Relaxed surfaces of Tb2Ir3Ga (R-3m)

Miller indices refer to the conventional cell with roughly a = 5.6 Å, c = 12.2 Å. A slab's termination, or an adsorbate's site, needn't be the most stable one. Unless it was free, the lattice is the bulk crystal's, which may come from another functional.

A (0001) slab (4 Ga, 12 Ir and 8 Tb atoms), relaxed in RPBE:
24
Lattice="5.6146 0 0 0 9.7248 0 0 0 23.556" pbc="T T F"
Ga 0 9.697 7.819
Tb 2.807 1.501 8.331
Tb 0 6.34 8.323
Ir 0 1.739 9.654
Ir 1.477 4.039 9.727
Ir 4.137 4.039 9.727
Ir 1.468 8.821 9.697
Ir 4.147 8.821 9.697
Ir 2.807 6.432 9.769
Tb 0 6.49 11.331
Tb 2.807 1.603 11.501
Ga 0 3.295 11.728
Ga 2.807 8.051 11.828
Tb 0 0.018 12.055
Tb 2.807 4.856 12.225
Ir 0 4.913 13.787
Ir 1.33 7.307 13.829
Ir 4.285 7.307 13.829
Ir 1.339 2.525 13.859
Ir 4.275 2.525 13.859
Ir 2.807 9.607 13.902
Tb 0 0.12 15.225
Tb 2.807 5.006 15.233
Ga 2.807 1.648 15.737

A (0001) slab with CO added as an adsorbate (1 C, 4 Ga, 12 Ir, 1 O and 8 Tb atoms), relaxed in RPBE with the first 15 atoms held:
26
Lattice="5.6146 0 0 0 9.7248 0 0 0 23.556" pbc="T T F"
Ga 0 9.697 6.569
Tb 2.807 1.501 7.081
Tb 0 6.34 7.073
Ir 0 1.739 8.404
Ir 1.468 8.821 8.447
Ir 4.147 8.821 8.447
Ir 1.477 4.039 8.477
Ir 4.137 4.039 8.477
Ir 2.807 6.432 8.519
Tb 0 6.49 10.081
Tb 2.807 1.603 10.251
Ga 0 3.295 10.478
Ga 2.807 8.051 10.578
Tb 0 0.018 10.805
Tb 2.807 4.856 10.975
Ir 0.123 4.845 12.546
Ir 1.349 2.493 12.581
Ir 4.269 2.553 12.6
Ir 4.273 7.39 12.612
Ir 2.805 9.665 12.637
Ir 1.536 7.289 12.792
C 0.005 6.434 13.845
Tb 0.016 0.15 13.992
Tb 3.377 5.088 14.236
Ga 2.816 1.701 14.501
O 5.259 6.162 15.094

A (0001) slab with CO added as an adsorbate (1 C, 4 Ga, 12 Ir, 1 O and 8 Tb atoms), relaxed in RPBE with the first 15 atoms held:
26
Lattice="5.6146 0 0 0 9.7248 0 0 0 23.556" pbc="T T F"
Ga 0 9.697 6.569
Tb 2.807 1.501 7.081
Tb 0 6.34 7.073
Ir 0 1.739 8.404
Ir 1.468 8.821 8.447
Ir 4.147 8.821 8.447
Ir 1.477 4.039 8.477
Ir 4.137 4.039 8.477
Ir 2.807 6.432 8.519
Tb 0 6.49 10.081
Tb 2.807 1.603 10.251
Ga 0 3.295 10.478
Ga 2.807 8.051 10.578
Tb 0 0.018 10.805
Tb 2.807 4.856 10.975
Ir 1.352 2.527 12.596
Ir 4.263 2.527 12.596
Ir 0 4.844 12.568
Ir 2.807 9.657 12.633
Ir 1.441 7.315 12.697
Ir 4.173 7.315 12.697
C 0 6.431 13.886
Tb 0 0.114 13.991
Tb 2.807 5.028 14.143
Ga 2.807 1.68 14.498
O 0 6.199 15.147

A (0001) slab (4 Ga, 12 Ir and 8 Tb atoms), relaxed in RPBE with the first 15 atoms held:
24
Lattice="5.6146 0 0 0 9.7248 0 0 0 23.556" pbc="T T F"
Ga 0 9.697 6.569
Tb 2.807 1.501 7.081
Tb 0 6.34 7.073
Ir 0 1.739 8.404
Ir 1.468 8.821 8.447
Ir 4.147 8.821 8.447
Ir 1.477 4.039 8.477
Ir 4.137 4.039 8.477
Ir 2.807 6.432 8.519
Tb 0 6.49 10.081
Tb 2.807 1.603 10.251
Ga 0 3.295 10.478
Ga 2.807 8.051 10.578
Tb 0 0.018 10.805
Tb 2.807 4.856 10.975
Ir 0.104 4.912 12.538
Ir 1.303 2.465 12.608
Ir 4.242 2.579 12.61
Ir 1.329 7.327 12.577
Ir 4.284 7.286 12.578
Ir 2.85 9.606 12.654
Tb 0.006 0.119 13.979
Tb 2.938 4.99 13.99
Ga 2.808 1.646 14.489
